Relaxed structures from a DFT study of P substituting for Al at the (211) twin boundary in θ-CuAl2

They can include metastable forms and reference structures, such as a clean host or a free molecule. Learned potentials proposed many of the starting structures, and made any amorphous part.

A periodic cell (Al95Cu48P), relaxed in r2SCAN with the first 24 atoms held:
144
Lattice="6.8402 -4.8015 0 1.689 9.603 0 0 0 28.1067" pbc="T T T"
Cu 1.464 2.077 0.713
Cu 2.308 6.878 0.713
Al 4.456 -0.753 1.02
Al 5.3 4.048 1.02
Al 5.98 -3.622 1.318
Al 6.825 1.18 1.318
Al 1.536 -0.371 1.495
Al 2.381 4.43 1.495
Al 3.8 1.877 1.702
Al 4.644 6.678 1.702
Cu 6.787 -1.255 1.821
Cu 7.631 3.546 1.821
Cu 1.587 2.341 26.371
Cu 2.431 7.142 26.371
Al 5.429 0.671 26.752
Al 6.273 5.473 26.752
Al 0.71 0.084 27.033
Al 1.554 4.885 27.033
Al 2.979 -1.721 27.088
Al 3.823 3.08 27.088
Al 6.177 -1.979 27.387
Al 7.022 2.823 27.387
Cu 3.087 0.707 27.653
Cu 3.932 5.509 27.653
Cu 5.325 0.283 3.057
Cu 6.166 5.085 3.058
Al 1.452 2.041 3.258
Al 2.295 6.842 3.262
Al 5.307 -2.201 3.71
Al 3.001 -0.593 3.674
Al 6.151 2.6 3.703
Al 3.844 4.209 3.671
Al 7.635 -0.107 4.009
Al 8.475 4.698 4.005
Cu 3.801 1.738 4.237
Cu 4.643 6.537 4.239
Cu 2.288 3.185 5.397
Cu 3.133 7.991 5.4
Al 5.291 0.192 5.604
Al 6.132 4.994 5.61
Al 6.795 -2.468 5.927
Al 7.638 2.334 5.921
Al 2.3 0.72 6.051
Al 3.151 5.519 6.052
Al 3.801 -1.92 6.344
Al 4.637 2.876 6.355
Cu 7.642 -0.147 6.564
Cu 8.474 4.662 6.553
Cu 5.29 -3.476 7.732
Cu 6.135 1.322 7.704
Al 3.121 7.923 7.947
Al 2.284 3.1 7.959
Al 6.13 -1.162 8.341
Al 3.765 0.467 8.267
Al 6.967 3.649 8.341
Al 4.633 5.242 8.289
Al 0.79 0.97 8.697
Al 1.703 5.762 8.672
Cu 3.765 -2.016 8.879
Cu 4.633 2.778 8.91
Cu 2.28 -0.585 10.098
Cu 3.135 4.214 10.128
Al 6.239 1.254 10.153
Al 5.297 -3.576 10.254
Al 0.782 3.356 10.579
Al 1.604 8.12 10.562
Al 3.072 1.77 10.685
Al 3.979 6.553 10.746
Al 4.629 -0.994 10.963
Al 5.447 4.019 11.047
Cu 0.778 0.833 11.277
Cu 1.624 5.684 11.265
P 4.859 1.126 12.164
Cu 6.097 -2.414 12.342
Cu 6.796 2.362 12.371
Al 2.198 -0.743 12.711
Al 3.106 4.138 12.719
Al 7.756 4.633 12.94
Al 5.531 6.541 13.015
Al 7.115 -0.202 13.068
Al 1.457 1.945 13.368
Al 2.262 6.752 13.372
Cu 4.589 -0.669 13.558
Cu 5.421 4.127 13.621
Cu 6.259 -1.948 14.782
Cu 7.1 2.821 14.804
Al 3.273 0.849 15.025
Al 4.097 5.609 15.093
Al 1.787 3.651 15.39
Al 2.578 8.495 15.358
Al 7.032 5.273 15.526
Al 6.195 0.485 15.571
Al 3.898 -1.793 15.737
Al 4.765 2.97 15.779
Cu 0.913 1.329 15.9
Cu 1.784 6.124 15.908
Cu 2.394 -0.226 17.104
Cu 3.238 4.577 17.145
Al 6.251 -1.971 17.326
Al 7.107 2.821 17.351
Al 4.708 0.633 17.749
Al 5.57 5.428 17.725
Al 2.408 2.245 17.769
Al 3.248 7.067 17.775
Al 0.08 0.16 18.063
Al 0.921 4.953 18.078
Cu 3.904 -1.701 18.294
Cu 4.754 3.102 18.312
Cu 5.42 -3.151 19.465
Cu 6.265 1.642 19.483
Al 2.406 -0.173 19.666
Al 3.259 4.632 19.689
Al 0.919 2.487 19.995
Al 1.759 7.287 20.002
Al 5.405 -0.692 20.114
Al 6.252 4.112 20.116
Al 3.91 1.946 20.418
Al 4.755 6.755 20.414
Cu 0.068 0.162 20.624
Cu 0.916 4.959 20.635
Cu 2.413 3.482 21.8
Cu 3.258 8.289 21.796
Al 5.418 -3.101 22.025
Al 6.265 1.701 22.033
Al 3.915 -0.469 22.357
Al 1.579 1.157 22.414
Al 4.761 4.331 22.356
Al 2.425 5.961 22.414
Al 6.907 -0.973 22.762
Al 7.752 3.832 22.758
Cu 3.918 2 22.967
Cu 4.764 6.802 22.961
Cu 5.406 0.553 24.171
Cu 6.249 5.355 24.171
Al 2.415 3.514 24.332
Al 3.26 8.315 24.331
Al 6.898 -3.382 24.608
Al 7.744 1.419 24.609
Al 4.53 -1.776 24.817
Al 5.374 3.025 24.82
Al 3.074 0.813 25.088
Al 3.917 5.618 25.086
Cu 6.908 -0.903 25.314
Cu 7.752 3.9 25.313

A periodic cell (Al95Cu48P), relaxed in r2SCAN with the first 24 atoms held:
144
Lattice="6.8402 -4.8015 0 1.689 9.603 0 0 0 28.1067" pbc="T T T"
Cu 1.464 2.077 0.713
Cu 2.308 6.878 0.713
Al 4.456 -0.753 1.02
Al 5.3 4.048 1.02
Al 5.98 -3.622 1.318
Al 6.825 1.18 1.318
Al 1.536 -0.371 1.495
Al 2.381 4.43 1.495
Al 3.8 1.877 1.702
Al 4.644 6.678 1.702
Cu 6.787 -1.255 1.821
Cu 7.631 3.546 1.821
Cu 1.587 2.341 26.371
Cu 2.431 7.142 26.371
Al 5.429 0.671 26.752
Al 6.273 5.473 26.752
Al 0.71 0.084 27.033
Al 1.554 4.885 27.033
Al 2.979 -1.721 27.088
Al 3.823 3.08 27.088
Al 6.177 -1.979 27.387
Al 7.022 2.823 27.387
Cu 3.087 0.707 27.653
Cu 3.932 5.509 27.653
Cu 5.314 0.292 3.058
Cu 6.157 5.094 3.057
Al 1.444 2.048 3.264
Al 2.287 6.849 3.264
Al 5.295 -2.191 3.706
Al 2.99 -0.575 3.683
Al 6.14 2.611 3.709
Al 3.833 4.225 3.684
Al 7.616 -0.092 4.011
Al 8.46 4.712 4.011
Cu 3.786 1.756 4.24
Cu 4.63 6.558 4.24
Cu 2.262 3.21 5.405
Cu 3.107 8.012 5.405
Al 5.267 0.22 5.615
Al 6.11 5.019 5.611
Al 6.764 -2.437 5.942
Al 7.609 2.364 5.944
Al 2.274 0.745 6.054
Al 3.115 5.545 6.054
Al 3.768 -1.895 6.355
Al 4.61 2.906 6.358
Cu 7.602 -0.111 6.566
Cu 8.447 4.691 6.565
Cu 5.247 -3.443 7.734
Cu 6.096 1.361 7.74
Al 2.242 3.146 7.967
Al 3.08 7.943 7.962
Al 3.744 0.507 8.294
Al 4.581 5.307 8.29
Al 6.079 -1.115 8.358
Al 6.921 3.689 8.357
Al 0.747 1.024 8.698
Al 1.596 5.816 8.708
Cu 3.735 -1.964 8.902
Cu 4.58 2.844 8.907
Cu 2.224 -0.514 10.096
Cu 3.079 4.283 10.115
Al 5.232 -3.471 10.278
Al 6.074 1.317 10.271
Al 0.731 3.424 10.58
Al 1.583 8.202 10.557
Al 3.09 1.814 10.735
Al 3.927 6.608 10.719
Al 4.562 -0.784 11.011
Al 5.42 4.018 11.037
Cu 0.72 0.95 11.255
Cu 1.563 5.711 11.28
Cu 6.891 2.462 12.335
Cu 6.04 -2.307 12.367
Al 2.166 -0.653 12.657
Al 3.073 4.17 12.704
Al 7.784 4.712 12.945
Al 6.813 0.007 13.022
Al 4.615 1.731 12.983
Al 5.468 6.486 12.956
Al 1.439 2.028 13.339
Al 2.329 6.8 13.341
Cu 4.466 -0.757 13.537
Cu 5.448 4.081 13.615
Cu 6.247 -1.886 14.821
Cu 7.054 2.659 14.799
Al 3.186 0.76 15.003
Al 4.085 5.548 15.074
Al 1.82 3.636 15.385
Al 2.55 8.472 15.382
Al 7.032 5.212 15.516
Al 3.877 -1.894 15.727
P 6.566 0.342 15.689
Al 4.725 2.923 15.737
Cu 0.903 1.298 15.866
Cu 1.833 6.13 15.968
Cu 2.454 -0.237 17.097
Cu 3.281 4.531 17.156
Al 6.295 -2.082 17.363
Al 7.151 2.866 17.357
Al 4.875 0.575 17.553
Al 5.598 5.397 17.731
Al 2.419 2.216 17.768
Al 3.305 7.043 17.778
Al 0.14 0.138 18.087
Al 0.98 4.869 18.102
Cu 3.973 -1.705 18.268
Cu 4.792 3.023 18.268
Cu 6.31 1.594 19.429
Cu 5.431 -3.202 19.489
Al 2.447 -0.2 19.669
Al 3.318 4.587 19.696
Al 0.939 2.45 20.014
Al 1.805 7.266 19.995
Al 5.46 -0.716 20.071
Al 6.285 4.06 20.108
Al 3.947 1.906 20.405
Al 4.783 6.738 20.397
Cu 0.1 0.126 20.639
Cu 0.957 4.94 20.637
Cu 2.445 3.452 21.797
Cu 3.292 8.263 21.8
Al 5.449 -3.118 22.028
Al 6.287 1.669 22.011
Al 3.958 -0.492 22.328
Al 4.785 4.3 22.342
Al 1.609 1.131 22.416
Al 2.452 5.933 22.418
Al 6.934 -0.991 22.756
Al 7.77 3.801 22.756
Cu 3.945 1.971 22.958
Cu 4.786 6.782 22.953
Cu 5.421 0.534 24.169
Cu 6.259 5.339 24.161
Al 2.438 3.495 24.328
Al 3.277 8.298 24.332
Al 6.91 -3.393 24.601
Al 7.756 1.412 24.604
Al 4.54 -1.792 24.818
Al 5.381 3.012 24.814
Al 3.083 0.805 25.087
Al 3.924 5.608 25.089
Cu 6.92 -0.909 25.309
Cu 7.759 3.894 25.308

A periodic cell (Al95Cu48P), relaxed in r2SCAN with the first 24 atoms held:
144
Lattice="6.8402 -4.8015 0 1.689 9.603 0 0 0 28.1067" pbc="T T T"
Cu 1.464 2.077 0.713
Cu 2.308 6.878 0.713
Al 4.456 -0.753 1.02
Al 5.3 4.048 1.02
Al 5.98 -3.622 1.318
Al 6.825 1.18 1.318
Al 1.536 -0.371 1.495
Al 2.381 4.43 1.495
Al 3.8 1.877 1.702
Al 4.644 6.678 1.702
Cu 6.787 -1.255 1.821
Cu 7.631 3.546 1.821
Cu 1.587 2.341 26.371
Cu 2.431 7.142 26.371
Al 5.429 0.671 26.752
Al 6.273 5.473 26.752
Al 0.71 0.084 27.033
Al 1.554 4.885 27.033
Al 2.979 -1.721 27.088
Al 3.823 3.08 27.088
Al 6.177 -1.979 27.387
Al 7.022 2.823 27.387
Cu 3.087 0.707 27.653
Cu 3.932 5.509 27.653
Cu 5.331 0.303 3.056
Cu 6.177 5.105 3.057
Al 1.464 2.07 3.269
Al 2.312 6.872 3.272
Al 5.324 -2.18 3.714
Al 3.014 -0.553 3.676
Al 6.166 2.622 3.71
Al 3.86 4.254 3.676
Al 7.646 -0.071 4.005
Al 8.49 4.729 4.005
Cu 3.818 1.779 4.237
Cu 4.666 6.582 4.245
Cu 2.316 3.246 5.407
Cu 3.16 8.049 5.411
Al 5.323 0.256 5.615
Al 6.178 5.067 5.623
Al 6.818 -2.386 5.936
Al 7.666 2.416 5.929
Al 2.33 0.782 6.054
Al 3.182 5.583 6.063
Al 4.679 2.95 6.334
Al 3.832 -1.865 6.36
Cu 7.673 -0.059 6.562
Cu 1.68 9.547 6.567
Cu 6.175 1.425 7.728
Cu 5.354 -3.384 7.764
Al 2.329 3.209 7.957
Al 3.172 8.024 7.982
Al 6.154 -1.049 8.343
Al 3.838 0.543 8.253
Al 4.689 5.382 8.282
Al 7.039 3.75 8.376
Al 0.869 1.077 8.736
Al 1.682 5.885 8.68
Cu 3.829 -1.907 8.917
Cu 4.692 2.922 8.879
Cu 2.34 -0.447 10.13
Cu 3.187 4.364 10.088
Al 5.4 -3.381 10.306
Al 6.146 1.374 10.264
Al 0.814 3.513 10.539
Al 3.23 1.876 10.603
Al 1.707 8.35 10.617
Al 4.059 6.676 10.745
Al 5.551 4.127 11.003
Al 4.663 -0.729 11.057
Cu 1.64 5.807 11.226
Cu 0.963 1.068 11.441
Cu 6.973 2.587 12.284
Cu 6.189 -2.224 12.354
Al 3.249 4.375 12.589
Al 2.288 -0.772 12.694
Al 7.006 0.048 13.031
P 2.404 2.115 13.04
Al 4.844 1.728 13.119
Al 7.944 4.828 13.124
Al 5.649 6.535 13.054
Al 2.313 6.791 13.343
Cu 4.608 -0.701 13.625
Cu 5.497 4.132 13.605
Cu 6.982 2.577 14.749
Cu 6.097 -2.23 14.791
Al 3.13 0.771 15.057
Al 4.048 5.526 15.073
Al 1.627 3.355 15.265
Al 2.44 8.306 15.448
Al 6.028 0.254 15.572
Al 6.892 5.054 15.603
Al 3.813 -1.908 15.766
Al 4.695 2.884 15.778
Cu 1.644 5.854 15.789
Cu 0.748 1.113 15.953
Cu 2.289 -0.377 17.112
Cu 3.114 4.401 17.063
Al 6.148 -2.151 17.342
Al 7.012 2.618 17.31
Al 4.598 0.509 17.764
Al 2.296 2.102 17.75
Al 5.431 5.307 17.763
Al 3.137 6.879 17.751
Al 7.662 -0.021 18.06
Al 8.49 4.77 18.099
Cu 3.808 -1.828 18.309
Cu 4.656 2.979 18.3
Cu 5.33 -3.281 19.48
Cu 6.189 1.523 19.46
Al 3.174 4.525 19.644
Al 2.332 -0.277 19.671
Al 0.841 2.377 19.993
Al 1.688 7.179 19.991
Al 5.332 -0.809 20.108
Al 6.17 3.987 20.112
Al 3.837 1.837 20.413
Al 4.673 6.631 20.426
Cu 6.838 -4.748 20.631
Cu 7.684 0.05 20.623
Cu 2.361 3.396 21.784
Cu 3.2 8.193 21.791
Al 5.363 -3.179 22.024
Al 6.214 1.619 22.013
Al 3.867 -0.535 22.359
Al 1.533 1.069 22.411
Al 4.715 4.267 22.361
Al 2.375 5.867 22.407
Al 6.859 -1.048 22.766
Al 7.697 3.749 22.767
Cu 3.876 1.937 22.958
Cu 4.718 6.739 22.968
Cu 5.377 0.509 24.169
Cu 6.222 5.308 24.173
Al 2.393 3.482 24.314
Al 3.238 8.29 24.317
Al 6.879 -3.406 24.614
Al 7.72 1.394 24.615
Al 4.509 -1.817 24.809
Al 5.352 2.982 24.809
Al 3.053 0.784 25.095
Al 3.895 5.581 25.095
Cu 6.894 -0.922 25.312
Cu 7.739 3.877 25.313

A periodic cell (Al95Cu48P), relaxed in r2SCAN with the first 24 atoms held:
144
Lattice="6.8402 -4.8015 0 1.689 9.603 0 0 0 28.1067" pbc="T T T"
Cu 1.464 2.077 0.713
Cu 2.308 6.878 0.713
Al 4.456 -0.753 1.02
Al 5.3 4.048 1.02
Al 5.98 -3.622 1.318
Al 6.825 1.18 1.318
Al 1.536 -0.371 1.495
Al 2.381 4.43 1.495
Al 3.8 1.877 1.702
Al 4.644 6.678 1.702
Cu 6.787 -1.255 1.821
Cu 7.631 3.546 1.821
Cu 1.587 2.341 26.371
Cu 2.431 7.142 26.371
Al 5.429 0.671 26.752
Al 6.273 5.473 26.752
Al 0.71 0.084 27.033
Al 1.554 4.885 27.033
Al 2.979 -1.721 27.088
Al 3.823 3.08 27.088
Al 6.177 -1.979 27.387
Al 7.022 2.823 27.387
Cu 3.087 0.707 27.653
Cu 3.932 5.509 27.653
Cu 5.32 0.283 3.058
Cu 6.165 5.085 3.059
Al 1.449 2.039 3.261
Al 2.292 6.839 3.264
Al 5.305 -2.201 3.711
Al 2.996 -0.592 3.68
Al 6.15 2.599 3.709
Al 3.84 4.211 3.676
Al 7.627 -0.105 4.011
Al 8.472 4.697 4.014
Cu 3.796 1.738 4.241
Cu 4.641 6.541 4.241
Cu 2.278 3.188 5.4
Cu 3.125 7.992 5.408
Al 5.282 0.19 5.61
Al 6.129 5.001 5.615
Al 6.779 -2.465 5.941
Al 7.628 2.336 5.938
Al 2.29 0.724 6.058
Al 3.137 5.524 6.055
Al 4.636 2.878 6.349
Al 3.791 -1.929 6.362
Cu 7.625 -0.143 6.565
Cu 8.467 4.663 6.568
Cu 6.122 1.323 7.73
Cu 5.278 -3.478 7.751
Al 2.268 3.103 7.955
Al 3.111 7.907 7.96
Al 3.77 0.457 8.281
Al 4.616 5.271 8.289
Al 6.111 -1.15 8.36
Al 6.955 3.647 8.361
Al 0.776 0.974 8.715
Al 1.63 5.775 8.697
Cu 3.768 -2.007 8.919
Cu 4.614 2.803 8.885
Cu 2.252 -0.583 10.106
Cu 3.121 4.247 10.096
Al 5.253 -3.534 10.296
Al 6.119 1.269 10.255
Al 3.06 1.768 10.627
Al 0.759 3.364 10.566
Al 1.615 8.151 10.566
Al 3.995 6.56 10.777
Al 4.598 -0.835 11.041
Al 5.45 3.944 11.031
Cu 0.757 0.876 11.28
Cu 1.62 5.679 11.262
Cu 6.062 -2.386 12.36
Cu 6.93 2.397 12.355
Al 2.244 -0.693 12.687
Al 4.639 1.613 12.747
Al 3.07 4.086 12.662
Al 7.744 4.685 12.947
Al 6.973 -0.138 12.963
Al 5.505 6.494 13.071
Al 1.494 1.956 13.368
Al 2.359 6.741 13.366
Cu 4.577 -0.686 13.618
Cu 5.376 3.982 13.602
Cu 6.277 -1.973 14.789
Cu 7.165 2.856 14.796
Al 3.39 0.934 15.114
Al 4.132 5.467 15.119
Al 2.647 8.526 15.317
Al 1.74 3.729 15.361
Al 6.243 0.45 15.555
Al 7.16 5.32 15.572
P 4.947 2.797 15.674
Al 3.91 -1.831 15.754
Cu 1.034 1.378 15.884
Cu 1.83 6.155 15.9
Cu 2.451 -0.2 17.096
Cu 3.191 4.62 17.189
Al 6.277 -1.98 17.335
Al 7.175 2.878 17.338
Al 5.577 5.466 17.721
Al 4.745 0.59 17.778
Al 2.383 2.279 17.826
Al 3.267 7.105 17.773
Al 0.152 0.2 18.08
Al 0.896 4.987 18.073
Cu 4.773 3.103 18.157
Cu 3.92 -1.704 18.305
Cu 6.267 1.681 19.445
Cu 5.427 -3.159 19.475
Al 2.437 -0.161 19.684
Al 3.272 4.629 19.675
Al 0.903 2.496 20.024
Al 1.764 7.302 20.001
Al 5.422 -0.689 20.132
Al 6.247 4.116 20.083
Al 3.931 1.962 20.387
Al 4.761 6.75 20.411
Cu 0.077 0.16 20.629
Cu 0.918 4.982 20.623
Cu 2.427 3.487 21.778
Cu 3.269 8.293 21.795
Al 5.428 -3.098 22.03
Al 6.258 1.712 22.012
Al 4.77 4.327 22.338
Al 3.924 -0.467 22.357
Al 1.583 1.167 22.413
Al 2.434 5.957 22.407
Al 6.912 -0.958 22.75
Al 7.755 3.83 22.756
Cu 3.92 2 22.96
Cu 4.767 6.797 22.955
Cu 5.408 0.557 24.17
Cu 6.251 5.354 24.17
Al 2.418 3.514 24.323
Al 3.266 8.31 24.331
Al 6.899 -3.381 24.608
Al 7.749 1.419 24.603
Al 4.531 -1.776 24.815
Al 5.375 3.026 24.814
Al 3.076 0.816 25.084
Al 3.92 5.618 25.085
Cu 6.91 -0.9 25.309
Cu 7.755 3.898 25.308

A periodic cell (Al95Cu48P), relaxed in r2SCAN with the first 24 atoms held:
144
Lattice="6.8402 -4.8015 0 1.689 9.603 0 0 0 28.1067" pbc="T T T"
Cu 1.464 2.077 0.713
Cu 2.308 6.878 0.713
Al 4.456 -0.753 1.02
Al 5.3 4.048 1.02
Al 5.98 -3.622 1.318
Al 6.825 1.18 1.318
Al 1.536 -0.371 1.495
Al 2.381 4.43 1.495
Al 3.8 1.877 1.702
Al 4.644 6.678 1.702
Cu 6.787 -1.255 1.821
Cu 7.631 3.546 1.821
Cu 1.587 2.341 26.371
Cu 2.431 7.142 26.371
Al 5.429 0.671 26.752
Al 6.273 5.473 26.752
Al 0.71 0.084 27.033
Al 1.554 4.885 27.033
Al 2.979 -1.721 27.088
Al 3.823 3.08 27.088
Al 6.177 -1.979 27.387
Al 7.022 2.823 27.387
Cu 3.087 0.707 27.653
Cu 3.932 5.509 27.653
Cu 5.332 0.292 3.066
Cu 6.175 5.094 3.06
Al 1.465 2.062 3.27
Al 2.306 6.855 3.268
Al 5.324 -2.193 3.716
Al 3.014 -0.569 3.672
Al 6.163 2.61 3.714
Al 3.852 4.229 3.676
Al 7.644 -0.091 4.02
Al 8.491 4.716 4.003
Cu 3.814 1.759 4.247
Cu 4.662 6.563 4.239
Cu 2.311 3.215 5.424
Cu 3.156 8.027 5.398
Al 5.309 0.228 5.633
Al 6.164 5.034 5.617
Al 6.808 -2.426 5.943
Al 7.658 2.37 5.924
Al 3.147 5.56 6.031
Al 2.338 0.756 6.079
Al 3.822 -1.898 6.36
Al 4.673 2.917 6.365
Cu 7.66 -0.106 6.585
Cu 1.677 9.513 6.553
Cu 6.153 1.375 7.744
Cu 5.315 -3.444 7.763
Al 2.333 3.16 7.989
Al 3.159 7.96 7.954
Al 4.624 5.332 8.234
Al 3.823 0.52 8.325
Al 7.02 3.681 8.306
Al 6.152 -1.109 8.368
Al 0.807 1.022 8.708
Al 1.67 5.821 8.709
Cu 3.803 -1.984 8.925
Cu 4.686 2.877 8.954
Cu 2.311 -0.499 10.105
Cu 3.209 4.294 10.164
Al 5.194 -3.622 10.306
Al 6.138 1.274 10.26
Al 1.701 8.203 10.521
Al 0.833 3.411 10.568
Al 3.143 1.78 10.79
Al 4.003 6.656 10.777
Al 4.616 -0.812 11.037
P 5.508 4.069 10.99
Cu 0.744 0.919 11.247
Cu 1.628 5.739 11.255
Cu 6.907 2.567 12.233
Cu 6.072 -2.34 12.292
Al 2.262 -0.622 12.685
Al 3.053 4.137 12.712
Al 6.952 -0.039 12.967
Al 4.704 1.736 13.088
Al 7.913 4.75 13.094
Al 5.539 6.609 13.107
Al 1.477 1.999 13.33
Al 2.322 6.826 13.306
Cu 5.416 4.153 13.511
Cu 4.593 -0.672 13.612
Cu 6.994 2.724 14.705
Cu 6.153 -2.13 14.751
Al 4.026 5.563 15.049
Al 3.19 0.77 15.088
Al 1.628 3.606 15.385
Al 2.476 8.403 15.413
Al 6.094 0.362 15.531
Al 6.922 5.161 15.571
Al 4.687 2.949 15.728
Al 3.841 -1.868 15.763
Cu 1.68 6.045 15.827
Cu 0.845 1.236 15.868
Cu 2.319 -0.295 17.11
Cu 3.162 4.508 17.083
Al 6.188 -2.06 17.31
Al 7.024 2.745 17.282
Al 4.651 0.573 17.726
Al 5.473 5.378 17.743
Al 2.33 2.191 17.756
Al 3.165 6.983 17.753
Al 7.694 0.087 18.046
Al 6.845 -4.726 18.063
Cu 3.843 -1.757 18.294
Cu 4.686 3.044 18.284
Cu 6.213 1.593 19.447
Cu 5.365 -3.212 19.458
Al 2.357 -0.217 19.664
Al 3.2 4.586 19.65
Al 0.864 2.44 19.989
Al 1.712 7.241 19.987
Al 5.355 -0.743 20.103
Al 6.196 4.053 20.105
Al 3.861 1.899 20.404
Al 4.703 6.696 20.411
Cu 0.02 0.111 20.616
Cu 0.867 4.914 20.61
Cu 2.378 3.446 21.784
Cu 3.221 8.246 21.785
Al 5.384 -3.137 22.014
Al 6.229 1.665 22.009
Al 3.882 -0.498 22.354
Al 1.548 1.118 22.399
Al 4.727 4.304 22.355
Al 2.392 5.919 22.399
Al 6.877 -1.002 22.754
Al 7.719 3.795 22.757
Cu 3.89 1.971 22.954
Cu 4.735 6.772 22.959
Cu 5.388 0.534 24.166
Cu 6.234 5.336 24.167
Al 2.4 3.502 24.317
Al 3.244 8.302 24.318
Al 6.888 -3.395 24.607
Al 7.731 1.407 24.606
Al 4.514 -1.794 24.811
Al 5.359 3.007 24.808
Al 3.061 0.8 25.088
Al 3.906 5.599 25.089
Cu 6.898 -0.911 25.31
Cu 7.742 3.89 25.312

A periodic cell (Al95Cu48P), relaxed in r2SCAN with the first 24 atoms held:
144
Lattice="6.8402 -4.8015 0 1.689 9.603 0 0 0 28.1067" pbc="T T T"
Cu 1.464 2.077 0.713
Cu 2.308 6.878 0.713
Al 4.456 -0.753 1.02
Al 5.3 4.048 1.02
Al 5.98 -3.622 1.318
Al 6.825 1.18 1.318
Al 1.536 -0.371 1.495
Al 2.381 4.43 1.495
Al 3.8 1.877 1.702
Al 4.644 6.678 1.702
Cu 6.787 -1.255 1.821
Cu 7.631 3.546 1.821
Cu 1.587 2.341 26.371
Cu 2.431 7.142 26.371
Al 5.429 0.671 26.752
Al 6.273 5.473 26.752
Al 0.71 0.084 27.033
Al 1.554 4.885 27.033
Al 2.979 -1.721 27.088
Al 3.823 3.08 27.088
Al 6.177 -1.979 27.387
Al 7.022 2.823 27.387
Cu 3.087 0.707 27.653
Cu 3.932 5.509 27.653
Cu 5.322 0.286 3.059
Cu 6.166 5.085 3.06
Al 1.448 2.039 3.262
Al 2.294 6.841 3.263
Al 5.305 -2.2 3.705
Al 2.997 -0.591 3.679
Al 6.151 2.6 3.71
Al 3.843 4.211 3.678
Al 7.629 -0.103 4.012
Al 8.474 4.695 4.011
Cu 3.797 1.741 4.241
Cu 4.642 6.541 4.24
Cu 2.28 3.191 5.397
Cu 3.125 7.986 5.407
Al 5.287 0.205 5.613
Al 6.126 4.994 5.612
Al 6.786 -2.462 5.929
Al 7.63 2.336 5.938
Al 2.293 0.725 6.05
Al 3.144 5.521 6.07
Al 3.797 -1.92 6.348
Al 4.63 2.885 6.362
Cu 7.634 -0.139 6.571
Cu 8.473 4.665 6.564
Cu 5.278 -3.476 7.726
Cu 6.125 1.337 7.735
Al 2.276 3.113 7.968
Al 3.116 7.905 7.957
Al 6.094 -1.142 8.322
Al 3.775 0.468 8.27
Al 4.617 5.271 8.314
Al 6.955 3.657 8.353
Al 0.794 0.979 8.691
Al 1.633 5.774 8.7
Cu 3.774 -1.998 8.891
Cu 4.605 2.813 8.908
Cu 2.272 -0.563 10.092
Cu 3.123 4.237 10.182
Al 5.295 -3.501 10.261
Al 6.081 1.272 10.261
Al 0.748 3.356 10.499
Al 1.631 8.182 10.557
Al 3.146 1.734 10.693
Al 4.012 6.607 10.74
Al 4.595 -0.844 11.04
Al 5.496 3.989 10.99
Cu 1.588 5.705 11.227
Cu 0.8 0.897 11.279
Cu 6.125 -2.368 12.332
Cu 6.922 2.443 12.323
Al 2.227 -0.675 12.701
P 3.07 4.157 12.65
Al 6.851 -0.064 12.882
Al 4.654 1.69 12.964
Al 7.773 4.702 12.954
Al 5.562 6.544 13.049
Al 1.642 2.164 13.243
Al 2.359 6.664 13.341
Cu 4.57 -0.714 13.606
Cu 5.329 4.086 13.553
Cu 6.28 -2.014 14.75
Cu 7.077 2.804 14.75
Al 3.222 0.797 15.05
Al 4.143 5.603 15.141
Al 2.582 8.466 15.308
Al 6.153 0.45 15.506
Al 1.629 3.67 15.541
Al 7.047 5.229 15.542
Al 3.948 -1.818 15.778
Al 4.744 2.954 15.769
Cu 0.927 1.301 15.901
Cu 1.779 6.111 15.859
Cu 2.384 -0.251 17.103
Cu 3.237 4.565 17.139
Al 6.272 -1.989 17.334
Al 7.1 2.796 17.304
Al 4.72 0.621 17.719
Al 5.56 5.424 17.729
Al 2.412 2.221 17.795
Al 3.239 7.056 17.755
Al 0.075 0.121 18.069
Al 0.919 4.956 18.069
Cu 3.914 -1.701 18.298
Cu 4.754 3.091 18.302
Cu 5.423 -3.167 19.456
Cu 6.266 1.637 19.464
Al 2.409 -0.182 19.667
Al 3.256 4.62 19.68
Al 0.919 2.476 19.998
Al 1.763 7.283 19.99
Al 5.404 -0.696 20.113
Al 6.248 4.101 20.113
Al 3.908 1.935 20.413
Al 4.753 6.742 20.407
Cu 0.067 0.149 20.624
Cu 0.915 4.952 20.621
Cu 2.414 3.478 21.798
Cu 3.26 8.277 21.793
Al 5.418 -3.108 22.02
Al 6.264 1.693 22.025
Al 3.917 -0.475 22.354
Al 1.583 1.147 22.406
Al 4.761 4.327 22.355
Al 2.427 5.951 22.409
Al 6.907 -0.977 22.758
Al 7.751 3.823 22.755
Cu 3.919 1.995 22.963
Cu 4.764 6.795 22.96
Cu 5.406 0.549 24.169
Cu 6.251 5.352 24.169
Al 2.417 3.513 24.33
Al 3.263 8.314 24.328
Al 6.901 -3.385 24.604
Al 7.744 1.417 24.605
Al 4.53 -1.779 24.815
Al 5.373 3.023 24.819
Al 3.076 0.814 25.088
Al 3.92 5.614 25.088
Cu 6.908 -0.904 25.312
Cu 7.753 3.898 25.311
